Relaxed structures from a DFT study of F on O's site next to a vacancy of O in Sc2O3 (Ia-3)

They can include metastable forms and reference structures, such as a clean host or a free molecule. Learned potentials proposed many of the starting structures, and made any amorphous part.

A periodic cell (FO94Sc64, charge +1), relaxed in HSE06:
159
Lattice="0 9.8249 9.8249 -9.8249 -9.8249 0 0 -9.8249 9.8249" pbc="T T T"
O -1.515 -1.163 1.071
O -3.854 -3.39 1.168
O -6.073 -5.975 1.512
Sc -7.366 -7.362 2.458
Sc -4.568 -4.89 2.45
Sc -2.455 -2.448 2.46
Sc -0.351 0.003 2.456
O -8.654 -8.753 3.393
O -6.076 -3.853 3.407
O -3.749 -1.067 3.396
O -5.972 -8.309 3.746
O -3.862 -6.423 3.757
O -8.307 -6.078 3.843
O -3.396 -3.746 3.844
O -1.069 -1.513 3.751
O -1.516 1.169 3.843
Sc -4.909 -2.456 4.569
Sc 0 2.457 4.558
Sc -7.371 -9.474 4.907
Sc -2.456 -5.249 4.93
Sc -7.371 -4.564 4.919
Sc -2.456 -0.348 4.909
Sc -9.821 -12.276 5.265
Sc -4.921 -7.374 5.279
O -8.311 -10.987 5.989
O -3.388 -8.657 5.974
O -6.424 -6.08 5.979
O -1.516 -3.741 5.978
O -3.396 1.167 5.984
O -8.759 -8.309 6.077
O -1.068 -6.426 6.072
O -5.983 -3.397 6.085
O -3.844 -1.515 6.082
O -1.074 3.39 6.084
O -8.66 -13.666 6.427
O -6.074 -8.757 6.426
O -3.744 -5.978 6.429
O -8.662 -3.846 6.439
O -1.169 -1.06 6.441
Sc -7.35 -7.368 7.347
Sc -7.366 -12.283 7.368
Sc -9.472 -9.828 7.373
Sc -4.551 -9.827 7.369
Sc -2.451 -7.368 7.372
Sc -5.263 -4.91 7.369
Sc -0.347 -4.915 7.366
Sc -7.37 -2.455 7.373
Sc -2.456 -2.466 7.357
Sc -4.578 -0.002 7.35
Sc -2.464 2.458 7.367
Sc -0.368 4.928 7.359
O -8.657 -15.803 8.309
O -6.066 -10.903 8.29
O -1.164 -8.752 8.31
O -8.655 -5.975 8.293
O -3.75 -3.841 8.308
O -6.077 -1.073 8.311
O -1.163 1.07 8.379
O -1.073 -3.394 8.647
O -8.743 -11.324 8.684
O -8.297 -8.639 8.731
O -3.841 -8.306 8.655
O -5.981 -6.425 8.656
O -8.756 -1.516 8.663
O -3.852 1.501 8.655
O -1.075 6.43 8.662
O -6.432 -13.572 8.755
O -3.398 -10.99 8.759
O -1.515 -6.076 8.754
O -6.432 -3.749 8.763
O -3.396 -1.174 8.765
O -1.51 3.747 8.76
Sc -9.76 -7.312 9.391
Sc -9.824 -17.191 9.476
Sc -4.921 -12.28 9.47
Sc -4.928 -2.467 9.476
Sc -7.37 -15.083 9.825
Sc -7.336 -10.143 9.788
Sc -2.455 -9.47 9.828
Sc -7.357 -5.26 9.829
Sc -2.459 -4.562 9.821
Sc -7.369 -0.35 9.827
Sc -2.51 0.3 9.777
Sc -2.457 5.271 9.829
Sc -4.906 -7.365 10.173
Sc 0 -2.47 10.156
Sc -4.916 2.461 10.173
Sc -0.001 7.372 10.18
O -8.311 -13.537 10.898
O -6.418 -8.65 10.882
O -3.4 -6.073 10.895
O -8.313 -3.758 10.898
O -1.443 -1.101 10.917
O -6.41 1.168 10.894
O -3.385 3.741 10.911
O -8.753 -16.238 10.992
O -6.031 -11.335 10.989
O -1.067 -8.304 10.992
O -8.785 -6.453 10.973
O -3.841 -3.387 10.99
O -5.982 -1.517 10.992
F -1.045 1.575 11.012
O -3.747 -8.755 11.342
O -6.091 -5.98 11.342
O -1.173 -3.832 11.334
O -8.657 -1.071 11.343
O -3.702 1.063 11.332
O -1.171 5.983 11.344
Sc -9.477 -14.729 12.286
Sc -7.349 -12.304 12.302
Sc -5.274 -9.826 12.28
Sc -7.373 -7.384 12.269
Sc -2.457 -7.369 12.281
Sc -9.481 -4.911 12.28
Sc -4.563 -4.914 12.282
Sc -7.372 -2.458 12.282
Sc -2.465 -2.466 12.28
Sc -5.262 -0.005 12.282
Sc -0.312 -0.098 12.371
Sc -2.548 2.492 12.366
O -8.672 -8.774 13.216
O -1.167 -5.976 13.223
O -6.079 -3.845 13.221
O -3.741 -1.071 13.216
O -1.187 3.831 13.215
O -8.753 -13.229 13.586
O -5.994 -8.311 13.566
O -3.848 -6.427 13.573
O -8.761 -3.401 13.571
O -1.066 -1.534 13.587
O -1.521 1.153 13.626
O -6.419 -10.998 13.679
O -8.322 -6.089 13.656
O -3.391 -3.744 13.662
O -6.427 -1.165 13.666
Sc -4.917 -2.459 14.384
Sc -0.005 2.454 14.381
Sc -7.368 -9.482 14.738
Sc -2.458 -5.268 14.737
Sc -7.372 -4.565 14.734
Sc -2.466 -0.357 14.747
Sc -9.815 -12.291 15.108
Sc -4.918 -7.367 15.086
O -8.307 -10.993 15.813
O -6.432 -6.081 15.803
O -1.52 -3.749 15.81
O -8.76 -8.31 15.897
O -5.984 -3.398 15.9
O -3.841 -1.516 15.9
O -6.082 -8.759 16.249
O -3.748 -5.987 16.261
O -1.167 -1.069 16.255
Sc -9.473 -9.823 17.198
Sc -7.374 -7.367 17.192
Sc -5.268 -4.912 17.193
Sc -2.46 -2.453 17.2
O -3.751 -3.843 18.138
O -5.981 -6.429 18.485
O -8.306 -8.656 18.583

A periodic cell (FO94Sc64, net moment 1 μB), relaxed in HSE06:
159
Lattice="0 9.8249 9.8249 -9.8249 -9.8249 0 0 -9.8249 9.8249" pbc="T T T"
O -1.494 -1.117 1.09
O -3.856 -3.402 1.158
O -6.086 -5.967 1.498
Sc -7.374 -7.37 2.431
Sc -2.475 -2.445 2.443
Sc -4.565 -4.915 2.455
Sc -0.215 -0.121 2.64
O -6.09 -3.85 3.396
O -3.771 -1.065 3.395
O -6.049 -8.318 3.74
O -3.859 -6.44 3.743
O -8.319 -6.106 3.824
O -3.417 -3.752 3.836
O -1.162 -1.603 3.775
O -1.478 1.142 3.801
Sc -4.92 -2.462 4.557
Sc -0.003 2.455 4.565
Sc -7.404 -9.545 4.911
Sc -2.462 -5.258 4.91
Sc -7.376 -4.57 4.908
Sc -2.462 -0.368 4.912
Sc -9.775 -12.211 5.243
Sc -4.938 -7.38 5.259
O -3.398 -8.661 5.98
O -6.436 -6.078 5.977
O -1.524 -3.746 5.981
O -3.386 1.168 5.972
O -8.259 -11 6.082
O -8.755 -8.311 6.063
O -1.077 -6.435 6.077
O -5.987 -3.399 6.074
O -3.841 -1.519 6.075
O -1.074 3.407 6.086
O -8.656 -13.667 6.428
O -6.071 -8.744 6.449
O -3.754 -5.991 6.43
O -8.66 -3.844 6.426
O -1.156 -1.057 6.435
Sc -0.364 -4.884 7.337
Sc -7.371 -12.297 7.395
Sc -9.464 -9.823 7.381
Sc -4.579 -9.824 7.356
Sc -7.366 -7.377 7.359
Sc -2.466 -7.369 7.364
Sc -5.267 -4.913 7.368
Sc -7.367 -2.456 7.367
Sc -2.446 -2.459 7.36
Sc -4.551 -0.007 7.37
Sc -2.449 2.455 7.372
Sc -0.348 4.914 7.377
O -8.653 -15.803 8.277
O -6.074 -10.901 8.325
O -8.658 -5.978 8.311
O -3.746 -3.845 8.31
O -6.073 -1.069 8.303
O -1.163 1.075 8.315
O -1.16 -8.76 8.367
O -8.755 -1.51 8.646
O -8.756 -11.344 8.691
O -3.847 -8.321 8.658
O -5.976 -6.424 8.661
O -1.51 -6.075 8.747
O -1.069 -3.394 8.661
O -3.841 1.516 8.655
O -1.07 6.436 8.656
O -6.418 -13.583 8.772
O -3.397 -10.997 8.763
O -8.305 -8.657 8.76
O -6.43 -3.742 8.754
O -3.393 -1.165 8.755
O -1.515 3.75 8.761
Sc -9.764 -17.135 9.386
Sc -4.923 -12.293 9.477
Sc -9.821 -7.366 9.476
Sc -4.915 -2.452 9.474
Sc -7.36 -15.084 9.825
Sc -7.368 -10.179 9.832
Sc -2.497 -9.528 9.798
Sc -7.372 -5.255 9.828
Sc -2.454 -4.559 9.823
Sc -7.36 -0.345 9.826
Sc -2.455 0.354 9.828
Sc -2.456 5.267 9.826
Sc -4.911 -7.365 10.174
Sc -0.002 -2.454 10.186
Sc -4.907 2.459 10.171
Sc -0.001 7.382 10.173
O -8.312 -13.577 10.897
O -6.413 -8.656 10.893
O -3.381 -6.087 10.912
O -8.315 -3.74 10.896
O -1.518 -1.164 10.898
O -6.412 1.177 10.876
O -3.395 3.748 10.895
O -8.787 -16.249 10.951
O -5.984 -11.345 10.997
F -1.079 -8.216 10.97
O -8.751 -6.427 10.993
O -3.845 -3.398 10.991
O -5.977 -1.504 10.996
O -1.067 1.519 10.994
O -3.712 -8.759 11.341
O -6.072 -5.979 11.34
O -1.171 -3.846 11.343
O -8.642 -1.074 11.299
O -3.745 1.071 11.343
O -1.173 5.995 11.333
O -8.66 -10.895 11.355
Sc -9.485 -14.745 12.275
Sc -7.376 -12.287 12.284
Sc -5.27 -9.829 12.284
Sc -7.368 -7.362 12.281
Sc -9.475 -4.903 12.279
Sc -4.572 -4.889 12.277
Sc -2.456 -2.451 12.285
Sc -7.395 -2.416 12.319
Sc -5.268 0.003 12.285
Sc -0.354 0.003 12.283
Sc -2.459 2.458 12.283
Sc -2.528 -7.345 12.363
O -8.657 -8.753 13.217
O -1.192 -5.985 13.222
O -6.078 -3.843 13.228
O -3.735 -1.066 13.221
O -1.172 3.848 13.22
O -8.768 -13.237 13.571
O -5.977 -8.309 13.572
O -3.856 -6.431 13.581
O -8.754 -3.418 13.573
O -1.065 -1.518 13.575
O -6.44 -10.992 13.666
O -8.308 -6.083 13.668
O -3.392 -3.751 13.667
O -6.381 -1.179 13.69
O -1.515 1.166 13.67
Sc -4.907 -2.463 14.394
Sc -0.002 2.461 14.381
Sc -7.374 -9.473 14.73
Sc -7.37 -4.561 14.738
Sc -2.456 -0.351 14.737
Sc -2.455 -5.251 14.756
Sc -9.822 -12.28 15.09
Sc -4.918 -7.378 15.102
O -8.311 -10.989 15.802
O -6.423 -6.084 15.8
O -1.517 -3.74 15.808
O -8.758 -8.309 15.9
O -5.976 -3.405 15.915
O -3.84 -1.517 15.909
O -6.073 -8.763 16.249
O -3.746 -5.983 16.254
O -1.167 -1.062 16.261
Sc -9.471 -9.829 17.194
Sc -7.35 -7.373 17.174
Sc -5.26 -4.915 17.192
Sc -2.455 -2.461 17.189
O -3.744 -3.842 18.128
O -5.98 -6.433 18.474
O -8.296 -8.647 18.562

A periodic cell (FO94Sc64, charge -1), relaxed in HSE06:
159
Lattice="0 9.8249 9.8249 -9.8249 -9.8249 0 0 -9.8249 9.8249" pbc="T T T"
O -1.516 -1.162 1.073
O -3.854 -3.387 1.173
O -6.081 -5.977 1.515
Sc -7.371 -7.366 2.456
Sc -4.587 -4.881 2.458
Sc -2.456 -2.451 2.461
Sc -0.355 0.003 2.458
O -8.658 -8.766 3.393
O -6.075 -3.86 3.44
O -3.714 -1.065 3.391
O -5.977 -8.311 3.749
O -3.863 -6.429 3.759
O -8.3 -6.121 3.849
O -3.381 -3.753 3.837
O -1.061 -1.515 3.753
O -1.517 1.163 3.843
Sc -4.904 -2.47 4.577
Sc -0.003 2.454 4.558
Sc -7.376 -9.473 4.91
Sc -2.456 -5.253 4.926
Sc -7.368 -4.583 4.918
Sc -2.457 -0.352 4.913
Sc -9.822 -12.272 5.269
Sc -4.918 -7.38 5.281
O -8.31 -10.985 5.986
O -3.397 -8.657 5.981
O -6.417 -6.094 5.984
O -1.519 -3.738 5.975
O -3.391 1.162 5.982
O -8.759 -8.311 6.077
O -1.074 -6.416 6.073
O -5.966 -3.413 6.106
O -3.835 -1.517 6.09
O -1.074 3.384 6.077
O -8.664 -13.662 6.428
O -6.076 -8.765 6.428
O -3.743 -5.981 6.43
O -8.645 -3.831 6.435
O -1.163 -1.06 6.441
Sc -0.365 4.962 7.323
Sc -7.365 -12.277 7.376
Sc -9.469 -9.827 7.38
Sc -4.549 -9.836 7.373
Sc -7.353 -7.371 7.353
Sc -2.445 -7.375 7.366
Sc -5.257 -4.913 7.373
Sc -0.349 -4.914 7.368
Sc -7.369 -2.473 7.398
Sc -2.454 -2.459 7.365
Sc -4.588 0.009 7.352
Sc -2.467 2.46 7.365
O -8.662 -15.801 8.309
O -6.063 -10.911 8.284
O -1.163 -8.748 8.317
O -8.652 -5.97 8.279
O -3.743 -3.84 8.302
O -6.063 -1.077 8.34
O -1.159 1.069 8.368
O -1.072 -3.397 8.641
O -8.748 -11.329 8.661
O -8.3 -8.634 8.73
O -3.838 -8.304 8.655
O -5.981 -6.434 8.653
O -8.753 -1.521 8.703
O -3.84 1.504 8.665
O -1.513 3.759 8.743
O -1.072 6.438 8.664
O -6.437 -13.569 8.758
O -3.397 -10.986 8.762
O -1.517 -6.078 8.753
O -6.409 -3.76 8.786
O -3.378 -1.175 8.781
Sc -9.767 -7.304 9.388
Sc -9.818 -17.19 9.469
Sc -4.931 -12.27 9.485
Sc -4.919 -2.465 9.479
Sc -7.379 -15.07 9.833
Sc -7.344 -10.142 9.813
Sc -2.453 -9.469 9.825
Sc -7.36 -5.258 9.824
Sc -2.456 -4.563 9.822
Sc -7.367 -0.354 9.829
Sc -2.481 0.3 9.807
Sc -2.462 5.269 9.821
Sc -9.818 -12.282 10.162
Sc -4.906 -7.366 10.172
Sc -4.915 2.464 10.17
Sc -0.004 7.374 10.186
O -8.333 -13.536 10.905
O -6.408 -8.633 10.873
O -3.392 -6.078 10.895
O -8.313 -3.748 10.898
O -1.435 -1.106 10.94
O -6.415 1.169 10.891
O -3.395 3.742 10.91
O -8.75 -16.253 10.988
O -6.03 -11.31 10.997
O -1.063 -8.304 10.994
O -8.782 -6.42 10.957
O -3.862 -3.408 10.98
O -5.985 -1.519 11
F -1.108 1.665 10.958
O -3.739 -8.756 11.338
O -6.08 -5.957 11.321
O -1.189 -3.843 11.327
O -3.717 1.059 11.339
O -1.173 5.981 11.341
O -8.66 -1.066 11.355
Sc -9.483 -14.737 12.278
Sc -5.261 -9.829 12.283
Sc -7.362 -7.358 12.268
Sc -2.461 -7.368 12.287
Sc -9.48 -4.906 12.276
Sc -4.565 -4.918 12.284
Sc -7.377 -2.455 12.285
Sc -2.485 -2.457 12.269
Sc -5.276 -0.005 12.284
Sc -7.467 -12.192 12.403
Sc -2.537 2.467 12.364
Sc -0.19 -0.219 12.499
O -8.702 -8.607 13.127
O -1.173 -5.987 13.222
O -6.09 -3.842 13.219
O -3.792 -1.071 13.212
O -1.192 3.836 13.211
O -8.766 -13.345 13.59
O -6.013 -8.317 13.552
O -3.858 -6.441 13.568
O -8.768 -3.382 13.571
O -1.228 -1.627 13.615
O -1.518 1.134 13.638
O -6.316 -11.003 13.701
O -8.319 -6.037 13.654
O -3.425 -3.756 13.659
O -6.447 -1.165 13.671
Sc -4.922 -2.462 14.382
Sc -0.008 2.462 14.36
Sc -7.534 -9.589 14.591
Sc -2.463 -5.259 14.744
Sc -7.377 -4.554 14.736
Sc -2.47 -0.372 14.736
Sc -9.693 -12.139 14.994
Sc -4.952 -7.399 15.084
O -6.441 -6.075 15.798
O -1.557 -3.766 15.823
O -8.782 -8.319 15.873
O -5.984 -3.397 15.904
O -3.844 -1.518 15.901
O -8.216 -10.975 15.951
O -1.146 -1.048 16.25
O -6.062 -8.737 16.288
O -3.759 -5.996 16.261
Sc -9.456 -9.826 17.201
Sc -7.366 -7.393 17.16
Sc -5.268 -4.915 17.196
Sc -2.433 -2.461 17.171
O -3.754 -3.841 18.143
O -5.984 -6.424 18.486
O -8.304 -8.656 18.582

A periodic cell (FO94Sc64, charge +1), relaxed in DD-r2SCAN (23.5% exact exchange):
159
Lattice="0 9.7988 9.7988 -9.7988 -9.7988 0 0 -9.7988 9.7988" pbc="T T T"
O -1.512 -1.161 1.067
O -3.844 -3.381 1.165
O -6.058 -5.959 1.509
Sc -4.558 -4.879 2.444
Sc -0.349 0.003 2.449
Sc -7.347 -7.344 2.451
Sc -2.45 -2.442 2.453
O -8.632 -8.731 3.384
O -6.061 -3.843 3.397
O -3.739 -1.064 3.387
O -5.956 -8.287 3.735
O -3.852 -6.406 3.746
O -1.066 -1.51 3.741
O -8.285 -6.063 3.834
O -3.387 -3.737 3.834
O -1.513 1.166 3.834
Sc 0 2.45 4.548
Sc -4.897 -2.45 4.558
Sc -7.352 -9.451 4.894
Sc -2.45 -5.234 4.915
Sc -7.352 -4.554 4.906
Sc -2.45 -0.346 4.896
Sc -9.796 -12.244 5.249
Sc -4.908 -7.355 5.262
O -8.289 -10.959 5.972
O -3.379 -8.634 5.956
O -6.408 -6.064 5.963
O -1.513 -3.732 5.962
O -3.387 1.163 5.969
O -8.737 -8.287 6.062
O -1.065 -6.41 6.056
O -5.967 -3.388 6.069
O -3.835 -1.512 6.066
O -1.071 3.379 6.069
O -8.637 -13.631 6.411
O -6.059 -8.735 6.41
O -3.735 -5.962 6.412
O -8.639 -3.837 6.422
O -1.167 -1.057 6.424
Sc -7.347 -12.251 7.348
Sc -4.542 -9.801 7.349
Sc -7.332 -7.349 7.328
Sc -5.248 -4.898 7.349
Sc -0.345 -4.903 7.346
Sc -2.451 -2.46 7.337
Sc -4.568 -0.003 7.332
Sc -2.458 2.45 7.348
Sc -0.364 4.913 7.34
Sc -9.45 -9.802 7.353
Sc -2.446 -7.348 7.352
Sc -7.352 -2.449 7.354
O -8.634 -15.761 8.286
O -6.051 -10.873 8.268
O -1.162 -8.73 8.287
O -8.633 -5.96 8.272
O -3.74 -3.832 8.286
O -6.062 -1.07 8.288
O -1.16 1.065 8.358
O -3.833 -8.284 8.631
O -5.966 -6.41 8.633
O -1.071 -3.385 8.624
O -8.734 -1.513 8.64
O -3.842 1.497 8.632
O -1.071 6.412 8.639
O -6.416 -13.536 8.733
O -8.721 -11.296 8.658
O -3.389 -10.962 8.736
O -8.276 -8.617 8.71
O -1.512 -6.06 8.731
O -6.417 -3.74 8.74
O -3.388 -1.173 8.741
O -1.507 3.734 8.739
Sc -4.908 -12.248 9.448
Sc -9.737 -7.297 9.37
Sc 0.001 -7.347 9.452
Sc -4.915 -2.461 9.452
Sc -7.351 -15.042 9.799
Sc -7.319 -10.116 9.764
Sc -2.449 -9.448 9.801
Sc -7.34 -5.245 9.803
Sc -2.453 -4.553 9.795
Sc -7.35 -0.348 9.801
Sc -2.503 0.297 9.754
Sc -2.451 5.254 9.803
Sc -4.894 -7.346 10.144
Sc -0.001 -2.463 10.126
Sc -4.904 2.454 10.143
Sc -0.002 7.351 10.151
O -8.289 -13.503 10.868
O -6.402 -8.627 10.853
O -8.765 -6.439 10.947
O -3.391 -6.058 10.865
O -8.292 -3.749 10.869
O -1.444 -1.099 10.887
O -6.394 1.165 10.865
O -3.376 3.729 10.88
O -8.731 -16.196 10.963
O -6.014 -11.306 10.96
O -1.065 -8.282 10.963
O -3.832 -3.378 10.961
O -5.966 -1.514 10.963
F -1.046 1.566 10.982
O -3.738 -8.733 11.312
O -6.075 -5.964 11.312
O -1.17 -3.823 11.304
O -8.635 -1.068 11.314
O -3.693 1.059 11.304
O -1.169 5.966 11.315
Sc -5.257 -9.8 12.247
Sc -7.353 -7.363 12.239
Sc -2.451 -7.35 12.248
Sc -9.459 -4.899 12.248
Sc -4.554 -4.902 12.25
Sc -7.353 -2.452 12.25
Sc -2.458 -2.459 12.247
Sc -5.247 -0.006 12.249
Sc -9.455 -14.691 12.253
Sc -7.331 -12.27 12.268
Sc -0.309 -0.096 12.332
Sc -2.539 2.483 12.33
O -8.648 -8.75 13.181
O -1.165 -5.959 13.187
O -6.064 -3.835 13.186
O -3.731 -1.068 13.181
O -1.184 3.82 13.178
O -8.732 -13.193 13.549
O -5.977 -8.289 13.53
O -3.839 -6.411 13.536
O -8.74 -3.392 13.535
O -1.063 -1.53 13.549
O -6.404 -10.969 13.643
O -8.299 -6.073 13.621
O -3.382 -3.735 13.626
O -6.411 -1.163 13.63
O -1.517 1.149 13.588
Sc -4.904 -2.453 14.348
Sc -0.005 2.447 14.345
Sc -7.348 -9.458 14.7
Sc -2.453 -5.253 14.698
Sc -7.353 -4.555 14.695
Sc -2.459 -0.355 14.706
Sc -4.905 -7.348 15.044
Sc -9.791 -12.259 15.066
O -8.286 -10.965 15.769
O -6.415 -6.065 15.761
O -1.518 -3.739 15.768
O -8.738 -8.288 15.855
O -5.968 -3.389 15.858
O -3.832 -1.513 15.857
O -6.067 -8.736 16.207
O -3.738 -5.971 16.218
O -1.165 -1.066 16.211
Sc -7.354 -7.348 17.147
Sc -5.252 -4.899 17.147
Sc -9.451 -9.798 17.152
Sc -2.455 -2.448 17.153
O -3.741 -3.834 18.09
O -5.965 -6.413 18.436
O -8.284 -8.634 18.534

A periodic cell (FO94Sc64, net moment 1 μB), relaxed in DD-r2SCAN (23.5% exact exchange):
159
Lattice="0 9.7988 9.7988 -9.7988 -9.7988 0 0 -9.7988 9.7988" pbc="T T T"
O -1.489 -1.113 1.085
O -3.846 -3.392 1.155
O -6.072 -5.951 1.493
Sc -7.362 -7.354 2.423
Sc -4.557 -4.901 2.447
Sc -2.467 -2.436 2.436
Sc -0.207 -0.107 2.628
O -6.075 -3.839 3.385
O -3.76 -1.06 3.384
O -6.033 -8.296 3.729
O -3.849 -6.423 3.732
O -8.297 -6.088 3.814
O -3.407 -3.741 3.825
O -1.158 -1.598 3.766
O -1.479 1.142 3.791
Sc -4.907 -2.454 4.546
Sc -0.002 2.449 4.554
Sc -7.384 -9.521 4.899
Sc -2.457 -5.241 4.896
Sc -7.357 -4.56 4.894
Sc -2.454 -0.364 4.896
Sc -9.755 -12.182 5.227
Sc -4.925 -7.36 5.241
O -3.39 -8.637 5.962
O -8.733 -8.287 6.05
O -6.42 -6.061 5.96
O -1.517 -3.733 5.961
O -3.378 1.166 5.955
O -8.24 -10.972 6.062
O -1.074 -6.418 6.061
O -5.97 -3.389 6.056
O -3.832 -1.515 6.058
O -1.071 3.398 6.069
O -8.633 -13.631 6.41
O -6.056 -8.721 6.431
O -3.744 -5.974 6.412
O -8.637 -3.834 6.409
O -1.155 -1.052 6.418
Sc -4.569 -9.798 7.337
Sc -7.348 -7.356 7.34
Sc -2.46 -7.349 7.344
Sc -5.251 -4.899 7.347
Sc -0.361 -4.872 7.318
Sc -2.44 -2.45 7.34
Sc -7.348 -2.449 7.345
Sc -4.541 -0.006 7.349
Sc -7.352 -12.263 7.375
Sc -9.442 -9.797 7.361
Sc -2.443 2.45 7.351
Sc -0.346 4.902 7.357
O -8.631 -15.76 8.254
O -6.059 -10.87 8.301
O -1.157 -8.737 8.345
O -8.635 -5.961 8.287
O -3.735 -3.835 8.285
O -6.057 -1.065 8.279
O -1.161 1.073 8.292
O -3.838 -8.298 8.634
O -5.96 -6.408 8.637
O -1.066 -3.385 8.637
O -8.732 -1.506 8.621
O -3.832 1.514 8.631
O -1.067 6.421 8.632
O -6.402 -13.546 8.748
O -8.734 -11.313 8.666
O -3.389 -10.968 8.74
O -8.283 -8.633 8.738
O -1.508 -6.06 8.724
O -6.413 -3.732 8.73
O -3.383 -1.162 8.731
O -1.512 3.741 8.737
Sc -9.741 -17.092 9.365
Sc -4.9 -2.445 9.448
Sc -4.909 -12.259 9.453
Sc -9.796 -7.345 9.452
Sc -7.342 -15.042 9.798
Sc -7.349 -10.148 9.805
Sc -2.489 -9.503 9.774
Sc -7.352 -5.24 9.801
Sc -2.448 -4.548 9.796
Sc -7.339 -0.342 9.797
Sc -2.45 0.353 9.801
Sc -2.449 5.252 9.8
Sc -4.898 -7.344 10.144
Sc -4.896 2.454 10.142
Sc 0 7.364 10.145
Sc -0.003 -2.446 10.156
O -6.396 1.173 10.845
O -8.768 -16.202 10.921
O -8.29 -13.539 10.866
O -6.397 -8.632 10.863
F -1.083 -8.195 10.939
O -3.371 -6.071 10.881
O -8.29 -3.73 10.866
O -1.515 -1.16 10.868
O -3.386 3.739 10.864
O -5.968 -11.314 10.967
O -8.729 -6.409 10.963
O -3.835 -3.388 10.96
O -5.958 -1.502 10.965
O -1.065 1.516 10.964
O -8.637 -10.864 11.325
O -3.703 -8.736 11.311
O -6.056 -5.962 11.309
O -1.168 -3.834 11.313
O -8.614 -1.072 11.268
O -3.736 1.068 11.313
O -1.169 5.98 11.303
Sc -9.463 -14.704 12.242
Sc -7.348 -7.341 12.248
Sc -9.452 -4.888 12.246
Sc -4.561 -4.877 12.244
Sc -0.351 0.005 12.25
Sc -2.453 2.452 12.249
Sc -7.357 -12.253 12.25
Sc -5.255 -9.801 12.25
Sc -2.519 -7.326 12.327
Sc -7.369 -2.415 12.279
Sc -2.45 -2.444 12.25
Sc -5.253 0.004 12.252
O -8.634 -8.728 13.181
O -1.189 -5.967 13.184
O -6.062 -3.834 13.19
O -3.726 -1.061 13.185
O -1.169 3.839 13.183
O -8.745 -13.199 13.534
O -5.961 -8.285 13.534
O -3.847 -6.412 13.544
O -8.73 -3.402 13.535
O -1.062 -1.512 13.538
O -6.423 -10.961 13.63
O -8.286 -6.064 13.632
O -3.383 -3.739 13.63
O -1.512 1.165 13.634
O -6.367 -1.177 13.651
Sc -0.003 2.455 14.344
Sc -4.894 -2.455 14.357
Sc -7.354 -9.449 14.69
Sc -2.448 -5.235 14.715
Sc -7.351 -4.548 14.698
Sc -2.45 -0.347 14.697
Sc -9.796 -12.246 15.047
Sc -4.905 -7.356 15.059
O -8.289 -10.959 15.758
O -6.407 -6.067 15.756
O -1.514 -3.729 15.764
O -8.736 -8.285 15.858
O -5.96 -3.394 15.871
O -3.831 -1.513 15.866
O -6.058 -8.739 16.205
O -3.736 -5.965 16.211
O -1.165 -1.057 16.217
Sc -9.448 -9.802 17.147
Sc -7.331 -7.352 17.128
Sc -5.245 -4.901 17.146
Sc -2.449 -2.454 17.143
O -3.734 -3.832 18.079
O -5.965 -6.416 18.424
O -8.275 -8.624 18.514
